Relaxed structures from a DFT study of Zr on Ge's site at the coherent twin boundary on (111) in Ge (Fd-3m)

They can include metastable forms, forms that only their symmetry keeps from distorting, and reference structures, such as a clean host or a free molecule. Many lattices were held, and may come from another functional. Learned potentials proposed many of the starting structures, and made any amorphous part.

A periodic cell with the fault and a point defect at one site (239 Ge and 1 Zr atoms), relaxed in r2SCAN:
240
Lattice="12.0491 -6.9566 0 0 13.9131 0 0 0 32.8123" pbc="T T T"
Ge 5.988 3.453 0.02
Ge 9.978 -3.466 2.387
Ge 4.01 -0.002 2.43
Ge 8.009 -0.005 2.444
Ge 12.035 -0.015 2.449
Ge 2.008 3.467 2.431
Ge 4.005 6.932 2.444
Ge 12.037 6.945 2.443
Ge 1.991 10.367 2.387
Ge 6.009 10.423 2.449
Ge 5.952 3.432 2.492
Ge 10.011 3.462 2.454
Ge 8.008 6.931 2.454
Ge 11.994 -4.604 3.148
Ge 2.014 12.682 3.148
Ge 6.009 -1.171 3.269
Ge 10.019 -1.161 3.256
Ge 7.995 2.31 3.278
Ge 12.028 2.307 3.26
Ge 1.995 5.782 3.269
Ge 6.002 5.762 3.278
Ge 10.03 5.786 3.257
Ge 4.008 9.25 3.256
Ge 8.016 9.255 3.26
Ge 3.942 2.271 3.38
Ge 12.022 -4.401 5.561
Ge 2.204 12.604 5.56
Ge 6.039 -1.156 5.729
Ge 9.999 -1.094 5.714
Ge 7.942 2.317 5.735
Ge 12.042 2.324 5.72
Ge 5.982 5.712 5.735
Ge 2.023 5.8 5.729
Ge 10.048 5.796 5.713
Ge 4.057 9.198 5.714
Ge 8.039 9.258 5.72
Ge 3.632 2.092 5.866
Ge 10.1 -5.773 6.515
Ge 8.041 -2.321 6.547
Ge 12.005 -2.189 6.545
Ge 5.88 1.173 6.543
Ge 9.986 1.209 6.547
Ge 3.961 4.498 6.543
Ge 8.027 4.629 6.544
Ge 6.044 8.036 6.547
Ge 2.015 8.116 6.547
Ge 4.111 11.484 6.545
Ge 0.055 11.626 6.515
Zr 1.291 0.74 6.818
Ge 10.092 -5.785 9.012
Ge 4.037 -2.32 9.023
Ge 8.055 -2.302 9.026
Ge 6.058 1.161 9.022
Ge 10.069 1.18 9.025
Ge 0.014 4.648 9.023
Ge 8.05 4.643 9.022
Ge 4.04 4.658 9.022
Ge 2.039 8.119 9.026
Ge 6.061 8.123 9.026
Ge 0.041 11.624 9.012
Ge 2.187 1.257 9.198
Ge 8.071 -4.623 9.839
Ge 10.064 5.805 9.832
Ge 0.037 9.293 9.839
Ge 6.042 -1.154 9.85
Ge 2.05 -1.128 9.875
Ge 10.062 -1.143 9.851
Ge 0.052 2.332 9.875
Ge 8.06 2.325 9.851
Ge 2.026 5.801 9.85
Ge 6.048 5.81 9.851
Ge 4.045 9.278 9.851
Ge 4.156 2.394 9.973
Ge 8.059 -4.631 12.3
Ge 2.031 -1.163 12.331
Ge 6.043 -1.156 12.307
Ge 10.058 -1.148 12.307
Ge 0.013 2.332 12.331
Ge 8.054 2.327 12.309
Ge 2.025 5.804 12.307
Ge 6.046 5.804 12.309
Ge 10.063 5.805 12.294
Ge 0.023 9.287 12.3
Ge 4.039 9.277 12.307
Ge 4.072 2.346 12.397
Ge 6.046 -3.476 13.121
Ge 10.054 -3.464 13.136
Ge 0.017 0.005 13.125
Ge 4.04 0.003 13.139
Ge 8.048 0.007 13.126
Ge 2.027 3.49 13.139
Ge 10.063 3.486 13.119
Ge 0.017 6.966 13.121
Ge 4.035 6.959 13.126
Ge 8.055 6.964 13.119
Ge 2.031 10.431 13.136
Ge 6.075 3.502 13.175
Ge 6.043 -3.476 15.581
Ge 10.054 -3.469 15.592
Ge 0.015 0.004 15.584
Ge 4.035 0.001 15.594
Ge 8.048 0.005 15.584
Ge 2.022 3.487 15.594
Ge 6.059 3.493 15.62
Ge 10.06 3.485 15.58
Ge 0.015 6.964 15.581
Ge 4.032 6.96 15.585
Ge 8.052 6.963 15.58
Ge 2.027 10.434 15.592
Ge 10.056 -5.791 16.401
Ge 4.034 -2.32 16.407
Ge 8.044 -2.313 16.406
Ge 2.022 1.163 16.402
Ge 6.042 1.164 16.409
Ge 10.055 1.165 16.4
Ge 0.012 4.646 16.407
Ge 4.033 4.643 16.409
Ge 8.063 4.651 16.419
Ge 2.023 8.116 16.407
Ge 6.041 8.118 16.399
Ge 0.017 11.597 16.402
Ge 10.052 -5.795 18.859
Ge 4.028 -2.32 18.863
Ge 8.041 -2.316 18.863
Ge 2.018 1.161 18.86
Ge 6.036 1.16 18.865
Ge 10.051 1.162 18.858
Ge 0.009 4.642 18.863
Ge 4.027 4.641 18.865
Ge 8.052 4.644 18.871
Ge 2.019 8.115 18.863
Ge 6.036 8.117 18.858
Ge 0.011 11.596 18.859
Ge 8.042 -4.637 19.676
Ge 2.017 -1.159 19.676
Ge 6.033 -1.159 19.682
Ge 10.048 -1.157 19.678
Ge 0.008 2.32 19.676
Ge 4.025 2.32 19.676
Ge 8.043 2.321 19.678
Ge 2.017 5.797 19.681
Ge 6.035 5.799 19.678
Ge 10.056 5.801 19.684
Ge 0.009 9.276 19.676
Ge 4.026 9.274 19.677
Ge 8.038 -4.639 22.131
Ge 2.012 -1.161 22.131
Ge 6.029 -1.161 22.134
Ge 10.045 -1.16 22.132
Ge 0.004 2.316 22.131
Ge 4.021 2.317 22.13
Ge 8.039 2.318 22.132
Ge 2.013 5.795 22.134
Ge 6.03 5.796 22.132
Ge 10.049 5.798 22.136
Ge 0.005 9.274 22.131
Ge 4.022 9.272 22.132
Ge 6.028 -3.482 22.951
Ge 10.044 -3.48 22.952
Ge 0.004 -0.002 22.957
Ge 4.017 -0.002 22.95
Ge 8.036 -0.001 22.953
Ge 2.01 3.474 22.95
Ge 6.028 3.476 22.951
Ge 10.045 3.477 22.953
Ge 0.003 6.955 22.951
Ge 4.02 6.953 22.953
Ge 8.037 6.954 22.953
Ge 2.012 10.432 22.952
Ge 10.038 -3.484 25.43
Ge 4.01 -0.005 25.426
Ge 8.029 -0.004 25.43
Ge 12.046 -0.006 25.428
Ge 2.004 3.469 25.426
Ge 6.022 3.473 25.429
Ge 10.038 3.473 25.429
Ge 4.014 6.95 25.43
Ge 12.044 6.95 25.435
Ge 8.03 6.951 25.429
Ge 2.005 10.429 25.43
Ge 6.021 10.429 25.428
Ge 6.018 -1.163 26.243
Ge 10.038 -1.164 26.249
Ge 4.013 2.313 26.248
Ge 12.046 2.313 26.25
Ge 2.005 5.787 26.243
Ge 4.014 9.269 26.249
Ge 12.045 -4.644 26.253
Ge 8.03 2.315 26.251
Ge 6.023 5.791 26.251
Ge 10.034 5.79 26.255
Ge 8.03 9.27 26.25
Ge 2.005 12.747 26.253
Ge 12.037 -4.648 28.708
Ge 6.008 -1.165 28.694
Ge 10.03 -1.168 28.703
Ge 4.006 2.309 28.703
Ge 8.024 2.311 28.705
Ge 12.039 2.307 28.704
Ge 1.999 5.779 28.694
Ge 6.017 5.787 28.705
Ge 10.024 5.783 28.711
Ge 4.007 9.264 28.703
Ge 8.022 9.266 28.704
Ge 1.997 12.742 28.708
Ge 8.014 -2.323 29.506
Ge 12.038 -2.328 29.52
Ge 1.999 1.15 29.521
Ge 6.016 1.152 29.517
Ge 10.031 1.15 29.523
Ge 4.009 4.627 29.517
Ge 8.016 4.624 29.538
Ge 12.036 4.627 29.522
Ge 1.999 8.095 29.505
Ge 6.015 8.106 29.523
Ge 10.028 8.104 29.523
Ge 4.007 11.583 29.52
Ge 7.999 -2.319 31.957
Ge 12.032 -2.331 31.978
Ge 1.996 1.148 31.979
Ge 10.026 1.147 31.982
Ge 6.011 1.15 31.973
Ge 4.005 4.624 31.973
Ge 8.002 4.615 32.003
Ge 12.029 4.621 31.98
Ge 1.995 8.08 31.956
Ge 6.01 8.102 31.982
Ge 10.02 8.1 31.98
Ge 4.001 11.579 31.977
Ge 10.002 -3.479 32.756
Ge 4.008 -0.011 32.788
Ge 8.015 -0.008 32.797
Ge 12.034 -0.013 32.799
Ge 1.999 3.47 32.788
Ge 10.021 3.464 32.806
Ge 4.005 6.939 32.797
Ge 8.014 6.939 32.806
Ge 12.036 6.944 32.795
Ge 1.992 10.394 32.756
Ge 6.009 10.422 32.799

A periodic cell with the fault and a point defect at one site (239 Ge and 1 Zr atoms), relaxed in r2SCAN:
240
Lattice="12.0491 -6.9566 0 0 13.9131 0 0 0 32.8123" pbc="T T T"
Ge 10.094 -3.489 0.002
Ge 0.037 6.919 0.002
Ge 2.102 3.426 0.124
Ge 3.85 -0.138 2.284
Ge 6.063 3.693 2.283
Ge 6.051 -3.487 2.44
Ge 8.028 0.003 2.443
Ge 10.061 3.461 2.44
Ge 8.08 7.008 2.442
Ge 1.989 10.37 2.442
Ge 12.044 -6.95 2.453
Ge 10.145 -3.482 2.462
Ge 0.056 6.87 2.462
Ge 4.008 6.958 2.453
Ge 2.426 3.238 2.618
Ge 5.979 -1.15 3.23
Ge 8.003 2.355 3.231
Ge 8.102 -4.599 3.264
Ge 10.055 -1.167 3.266
Ge 0.162 2.332 3.263
Ge 2.078 5.652 3.264
Ge 10.046 5.791 3.268
Ge 6.068 5.908 3.265
Ge 0.002 9.198 3.264
Ge 4.027 9.274 3.268
Ge 1.934 12.662 3.264
Zr 4.794 1.872 3.588
Ge 8.01 -4.616 5.719
Ge 12.018 -4.634 5.718
Ge 10.033 -1.155 5.721
Ge 5.988 -1.131 5.707
Ge 7.989 2.335 5.707
Ge 12.019 2.327 5.718
Ge 1.989 5.822 5.719
Ge 6.011 5.808 5.725
Ge 10.024 5.811 5.724
Ge 3.995 9.282 5.725
Ge 1.991 12.76 5.724
Ge 3.801 2.443 5.885
Ge 10.011 -5.779 6.545
Ge 8.011 -2.292 6.535
Ge 5.941 1.208 6.534
Ge 10.008 1.166 6.536
Ge 12.03 4.646 6.545
Ge 8.016 4.653 6.546
Ge 1.978 8.134 6.545
Ge 6.008 8.13 6.545
Ge 3.995 11.603 6.546
Ge 12.043 -2.315 6.552
Ge 1.907 1.136 6.644
Ge 3.987 4.739 6.644
Ge 10.02 -5.786 9.026
Ge 8.015 -2.303 9.017
Ge 12.035 -2.311 9.031
Ge 5.993 1.178 9.028
Ge 10.019 1.167 9.017
Ge 8.017 4.649 9.026
Ge 12.03 4.643 9.027
Ge 1.988 8.129 9.026
Ge 6.011 8.13 9.027
Ge 3.998 11.603 9.026
Ge 1.962 1.15 9.099
Ge 4.002 4.682 9.099
Ge 8.015 -4.622 9.847
Ge 10.023 -1.15 9.846
Ge 6.004 -1.148 9.841
Ge 8.012 2.329 9.841
Ge 12.026 2.325 9.847
Ge 10.024 5.807 9.849
Ge 3.998 9.283 9.849
Ge 12.012 -4.623 9.877
Ge 3.985 2.336 9.858
Ge 1.976 5.82 9.877
Ge 6.025 5.82 9.877
Ge 1.988 12.74 9.877
Ge 8.02 -4.627 12.304
Ge 12.028 -4.627 12.325
Ge 10.027 -1.151 12.304
Ge 6.011 -1.148 12.301
Ge 4.003 2.326 12.312
Ge 8.016 2.325 12.301
Ge 12.034 2.324 12.304
Ge 1.989 5.81 12.325
Ge 6.024 5.81 12.326
Ge 10.029 5.805 12.305
Ge 4.004 9.281 12.305
Ge 1.996 12.749 12.326
Ge 6.011 -3.47 13.119
Ge 10.022 -3.467 13.133
Ge 4.004 0.006 13.127
Ge 8.02 0.007 13.121
Ge 12.03 0.009 13.133
Ge 1.994 3.485 13.129
Ge 6.013 3.485 13.127
Ge 10.027 3.484 13.119
Ge 4.006 6.964 13.128
Ge 8.029 6.969 13.133
Ge 12.036 6.961 13.128
Ge 1.995 10.431 13.133
Ge 12.045 -6.955 15.585
Ge 6.02 -3.474 15.579
Ge 10.033 -3.473 15.588
Ge 4.014 0.002 15.584
Ge 8.028 0.003 15.58
Ge 12.041 0.005 15.588
Ge 2.004 3.481 15.585
Ge 6.022 3.48 15.584
Ge 10.035 3.48 15.579
Ge 4.013 6.96 15.585
Ge 8.033 6.962 15.588
Ge 2.004 10.432 15.588
Ge 10.04 -5.793 16.405
Ge 8.026 -2.315 16.402
Ge 12.044 -2.317 16.4
Ge 2.005 1.16 16.4
Ge 6.021 1.161 16.401
Ge 10.034 1.163 16.402
Ge 4.013 4.639 16.4
Ge 8.03 4.64 16.4
Ge 12.044 4.637 16.4
Ge 2.004 8.114 16.405
Ge 6.022 8.12 16.4
Ge 4.012 11.595 16.4
Ge 10.046 -5.798 18.86
Ge 4.022 -2.321 18.857
Ge 8.035 -2.319 18.859
Ge 2.013 1.157 18.858
Ge 6.029 1.157 18.859
Ge 10.043 1.159 18.858
Ge 0.004 4.636 18.856
Ge 4.021 4.636 18.858
Ge 8.038 4.635 18.857
Ge 2.012 8.113 18.86
Ge 6.029 8.115 18.857
Ge 0.004 11.592 18.857
Ge 8.038 -4.639 19.674
Ge 2.014 -1.163 19.672
Ge 6.029 -1.161 19.677
Ge 10.045 -1.162 19.673
Ge 0.005 2.318 19.674
Ge 4.021 2.316 19.674
Ge 8.037 2.316 19.677
Ge 2.012 5.793 19.674
Ge 6.031 5.794 19.672
Ge 10.046 5.794 19.675
Ge 0.004 9.272 19.674
Ge 4.021 9.272 19.674
Ge 8.046 -4.642 22.128
Ge 2.024 -1.166 22.126
Ge 6.039 -1.164 22.132
Ge 10.054 -1.165 22.127
Ge 0.014 2.316 22.127
Ge 4.03 2.313 22.129
Ge 8.047 2.312 22.132
Ge 2.02 5.79 22.127
Ge 6.04 5.79 22.126
Ge 10.055 5.792 22.129
Ge 0.012 9.269 22.128
Ge 4.029 9.269 22.129
Ge 6.038 -3.485 22.949
Ge 10.054 -3.484 22.95
Ge 0.017 -0.004 22.943
Ge 2.022 3.472 22.949
Ge 10.054 3.472 22.95
Ge 0.012 6.95 22.949
Ge 4.029 6.946 22.942
Ge 8.046 6.951 22.948
Ge 2.02 10.428 22.948
Ge 4.03 -0.007 22.951
Ge 8.049 -0.008 22.954
Ge 6.039 3.471 22.95
Ge 6.045 -3.491 25.426
Ge 10.061 -3.487 25.428
Ge 0.028 -0.006 25.417
Ge 4.039 -0.011 25.429
Ge 8.061 -0.015 25.434
Ge 2.028 3.468 25.426
Ge 6.047 3.466 25.429
Ge 10.063 3.469 25.427
Ge 0.019 6.946 25.427
Ge 4.037 6.938 25.417
Ge 8.054 6.948 25.425
Ge 2.028 10.423 25.425
Ge 8.055 -4.647 26.25
Ge 2.031 -1.17 26.246
Ge 6.051 -1.171 26.248
Ge 0.021 2.311 26.245
Ge 4.038 2.309 26.248
Ge 8.058 2.306 26.248
Ge 2.028 5.787 26.245
Ge 6.048 5.787 26.246
Ge 10.073 5.793 26.233
Ge 0.021 9.265 26.25
Ge 4.037 9.254 26.233
Ge 10.072 -1.174 26.265
Ge 8.059 -4.651 28.705
Ge 2.036 -1.175 28.701
Ge 6.057 -1.177 28.702
Ge 10.085 -1.184 28.728
Ge 0.025 2.309 28.699
Ge 4.039 2.307 28.702
Ge 8.065 2.301 28.703
Ge 2.031 5.782 28.699
Ge 6.053 5.782 28.7
Ge 10.085 5.796 28.681
Ge 4.04 9.24 28.681
Ge 0.026 9.261 28.706
Ge 10.07 -5.806 29.521
Ge 8.067 -2.334 29.529
Ge 2.029 1.148 29.513
Ge 6.051 1.146 29.515
Ge 10.073 1.141 29.529
Ge 4.039 4.628 29.513
Ge 8.084 4.635 29.479
Ge 2.033 8.098 29.522
Ge 6.052 8.1 29.52
Ge 0.029 11.581 29.52
Ge 4.046 11.554 29.48
Ge 0.051 4.61 29.56
Ge 8.107 4.646 31.923
Ge 4.048 11.528 31.924
Ge 10.075 -5.804 31.981
Ge 8.077 -2.336 31.99
Ge 6.05 1.146 31.974
Ge 10.078 1.132 31.99
Ge 2.027 1.16 31.968
Ge 0.091 4.587 32.035
Ge 4.027 4.623 31.968
Ge 2.032 8.091 31.982
Ge 6.05 8.097 31.981
Ge 0.031 11.582 31.98
Ge 4.025 -0.069 32.683
Ge 6.092 3.508 32.682
Ge 6.061 -3.495 32.791
Ge 0.029 -0.012 32.803
Ge 8.056 -0.012 32.795
Ge 10.075 3.458 32.791
Ge 4.043 6.94 32.803
Ge 8.066 6.95 32.792
Ge 2.033 10.411 32.792

A periodic cell with the fault and a point defect at one site (239 Ge and 1 Zr atoms), relaxed in r2SCAN:
240
Lattice="12.0491 -6.9566 0 0 13.9131 0 0 0 32.8123" pbc="T T T"
Ge 3.976 -0.018 0.007
Ge 1.974 3.45 0.007
Zr 0.772 0.445 2.127
Ge 6.032 -3.473 2.448
Ge 9.966 -3.383 2.449
Ge 8.034 0.077 2.449
Ge 6.039 3.485 2.449
Ge 4.086 6.918 2.449
Ge 0.009 6.958 2.449
Ge 2.054 10.321 2.449
Ge 3.983 -0.035 2.487
Ge 1.962 3.467 2.487
Ge 10.112 3.622 2.454
Ge 8.194 6.944 2.454
Ge 10.456 6.036 3.1
Ge 6.043 -1.143 3.275
Ge 10.021 -1.092 3.273
Ge 4.014 2.317 3.273
Ge 12.045 2.318 3.264
Ge 8.09 2.405 3.253
Ge 2.034 5.804 3.275
Ge 6.128 5.801 3.253
Ge 4.066 9.223 3.273
Ge 8.031 9.27 3.264
Ge 11.881 -4.499 3.429
Ge 2.044 12.537 3.429
Ge 10.133 5.848 5.592
Ge 8.061 -4.624 5.724
Ge 6.057 -1.138 5.734
Ge 10.065 -1.137 5.731
Ge 4.037 2.33 5.73
Ge 8.067 2.356 5.71
Ge 2.044 5.813 5.734
Ge 6.075 5.807 5.71
Ge 0.027 9.29 5.724
Ge 4.049 9.283 5.731
Ge 2.072 -1.19 5.839
Ge 0.006 2.388 5.84
Ge 8.064 -2.305 6.548
Ge 6.061 1.188 6.54
Ge 10.064 1.182 6.545
Ge 4.06 4.654 6.54
Ge 8.122 4.688 6.493
Ge 2.037 8.135 6.548
Ge 6.058 8.123 6.545
Ge 10.059 -5.797 6.562
Ge 4.09 -2.326 6.604
Ge 2.032 1.172 6.552
Ge 0.032 4.704 6.605
Ge 0.01 11.608 6.562
Ge 10.062 -5.787 9.037
Ge 8.061 -2.307 9.029
Ge 2.032 1.172 9.031
Ge 6.053 1.177 9.022
Ge 10.062 1.175 9.024
Ge 4.047 4.651 9.022
Ge 8.079 4.663 8.988
Ge 2.034 8.132 9.029
Ge 6.05 8.125 9.024
Ge 0.021 11.604 9.037
Ge 4.063 -2.317 9.068
Ge 0.027 4.674 9.069
Ge 2.036 -1.153 9.849
Ge 0.021 2.337 9.85
Ge 4.041 2.332 9.845
Ge 8.059 2.346 9.834
Ge 6.062 5.804 9.834
Ge 8.053 -4.627 9.851
Ge 6.062 -1.139 9.862
Ge 10.056 -1.138 9.864
Ge 2.046 5.817 9.862
Ge 10.067 5.81 9.86
Ge 0.021 9.285 9.851
Ge 4.044 9.276 9.864
Ge 8.051 -4.628 12.306
Ge 2.029 -1.151 12.304
Ge 6.051 -1.144 12.313
Ge 10.056 -1.146 12.314
Ge 0.019 2.329 12.304
Ge 4.037 2.329 12.301
Ge 8.053 2.335 12.294
Ge 2.036 5.809 12.313
Ge 6.05 5.804 12.294
Ge 10.061 5.806 12.311
Ge 0.019 9.283 12.306
Ge 4.037 9.279 12.315
Ge 6.043 -3.468 13.123
Ge 10.058 -3.469 13.122
Ge 0.02 0.009 13.122
Ge 4.035 0.01 13.12
Ge 8.052 0.019 13.128
Ge 2.027 3.487 13.12
Ge 6.044 3.488 13.117
Ge 10.059 3.486 13.122
Ge 0.02 6.964 13.123
Ge 4.044 6.961 13.128
Ge 8.051 6.965 13.122
Ge 2.026 10.442 13.122
Ge 6.037 -3.473 15.579
Ge 10.053 -3.474 15.579
Ge 0.013 0.005 15.579
Ge 4.028 0.006 15.578
Ge 8.045 0.01 15.583
Ge 2.021 3.483 15.578
Ge 6.038 3.484 15.575
Ge 10.053 3.482 15.579
Ge 0.013 6.961 15.58
Ge 4.033 6.959 15.583
Ge 8.044 6.961 15.579
Ge 2.02 10.44 15.579
Ge 10.051 -5.793 16.396
Ge 4.026 -2.314 16.395
Ge 8.043 -2.313 16.394
Ge 2.019 1.164 16.396
Ge 6.034 1.166 16.396
Ge 10.053 1.164 16.399
Ge 0.011 4.641 16.395
Ge 4.028 4.639 16.396
Ge 8.043 4.642 16.396
Ge 2.02 8.119 16.394
Ge 6.037 8.121 16.399
Ge 0.01 11.598 16.396
Ge 10.046 -5.797 18.853
Ge 4.021 -2.318 18.852
Ge 8.037 -2.318 18.851
Ge 2.013 1.16 18.853
Ge 6.028 1.162 18.852
Ge 10.046 1.16 18.856
Ge 0.005 4.637 18.852
Ge 4.022 4.636 18.852
Ge 8.037 4.638 18.853
Ge 2.013 8.116 18.851
Ge 6.03 8.116 18.856
Ge 0.005 11.595 18.853
Ge 8.036 -4.638 19.67
Ge 2.011 -1.16 19.67
Ge 6.028 -1.158 19.666
Ge 10.043 -1.161 19.667
Ge 0.003 2.318 19.67
Ge 4.019 2.318 19.671
Ge 8.035 2.318 19.67
Ge 2.013 5.796 19.666
Ge 6.027 5.796 19.67
Ge 10.044 5.796 19.67
Ge 0.004 9.275 19.671
Ge 4.018 9.274 19.667
Ge 12.047 -4.642 22.124
Ge 6.022 -1.16 22.12
Ge 10.037 -1.165 22.121
Ge 4.014 2.315 22.124
Ge 8.028 2.314 22.125
Ge 12.047 2.314 22.125
Ge 2.009 5.792 22.12
Ge 6.021 5.792 22.125
Ge 10.038 5.793 22.125
Ge 4.011 9.271 22.121
Ge 8.029 9.272 22.125
Ge 2.006 12.75 22.124
Ge 10.037 -3.484 22.945
Ge 4.013 -0.004 22.944
Ge 8.029 -0.005 22.946
Ge 12.046 -0.011 22.936
Ge 2.005 3.474 22.944
Ge 6.019 3.473 22.95
Ge 10.035 3.472 22.944
Ge 4.012 6.952 22.946
Ge 8.026 6.951 22.944
Ge 12.045 6.951 22.946
Ge 2.004 10.43 22.945
Ge 6.015 10.434 22.936
Ge 10.029 -3.487 25.422
Ge 4.007 -0.007 25.422
Ge 8.022 -0.009 25.425
Ge 12.039 -0.022 25.41
Ge 2 3.47 25.422
Ge 6.011 3.468 25.43
Ge 10.027 3.466 25.421
Ge 4.006 6.948 25.425
Ge 8.017 6.947 25.421
Ge 12.038 6.948 25.424
Ge 1.996 10.425 25.423
Ge 6.003 10.434 25.409
Ge 12.042 -4.645 26.241
Ge 6.013 -1.166 26.246
Ge 10.031 -1.17 26.245
Ge 12.037 2.294 26.221
Ge 1.999 5.787 26.246
Ge 10.027 5.787 26.239
Ge 4.004 9.268 26.245
Ge 8.007 9.274 26.22
Ge 2 12.747 26.241
Ge 4.001 2.308 26.252
Ge 8.02 2.309 26.251
Ge 6.012 5.788 26.251
Ge 12.026 -4.643 28.697
Ge 6.006 -1.167 28.703
Ge 10.023 -1.172 28.702
Ge 3.992 2.303 28.712
Ge 8.013 2.306 28.708
Ge 12.031 2.274 28.666
Ge 1.994 5.782 28.703
Ge 6.005 5.784 28.708
Ge 10.019 5.783 28.691
Ge 3.998 9.263 28.702
Ge 7.987 9.279 28.665
Ge 1.993 12.733 28.696
Ge 8.013 -2.327 29.518
Ge 12.033 -2.328 29.522
Ge 1.976 1.139 29.523
Ge 6.001 1.148 29.531
Ge 10.022 1.145 29.521
Ge 3.996 4.621 29.531
Ge 8.015 4.626 29.524
Ge 12.033 4.588 29.453
Ge 1.993 8.101 29.518
Ge 6.004 8.105 29.521
Ge 9.991 8.124 29.452
Ge 4.002 11.582 29.522
Ge 12.021 4.537 31.888
Ge 9.941 8.14 31.888
Ge 8.012 -2.328 31.98
Ge 12.03 -2.328 31.983
Ge 1.929 1.113 31.991
Ge 10.014 1.141 31.982
Ge 5.991 1.152 31.993
Ge 3.995 4.611 31.993
Ge 8.026 4.632 31.982
Ge 1.991 8.1 31.98
Ge 5.997 8.1 31.981
Ge 4 11.58 31.983
Ge 11.845 6.837 32.626
Ge 10.025 -3.482 32.799
Ge 8.006 -0.009 32.803
Ge 12.032 -0.008 32.802
Ge 6.018 3.473 32.804
Ge 10.025 3.453 32.809
Ge 3.997 6.936 32.803
Ge 8.004 6.953 32.809
Ge 1.998 10.421 32.799
Ge 6.01 10.422 32.802
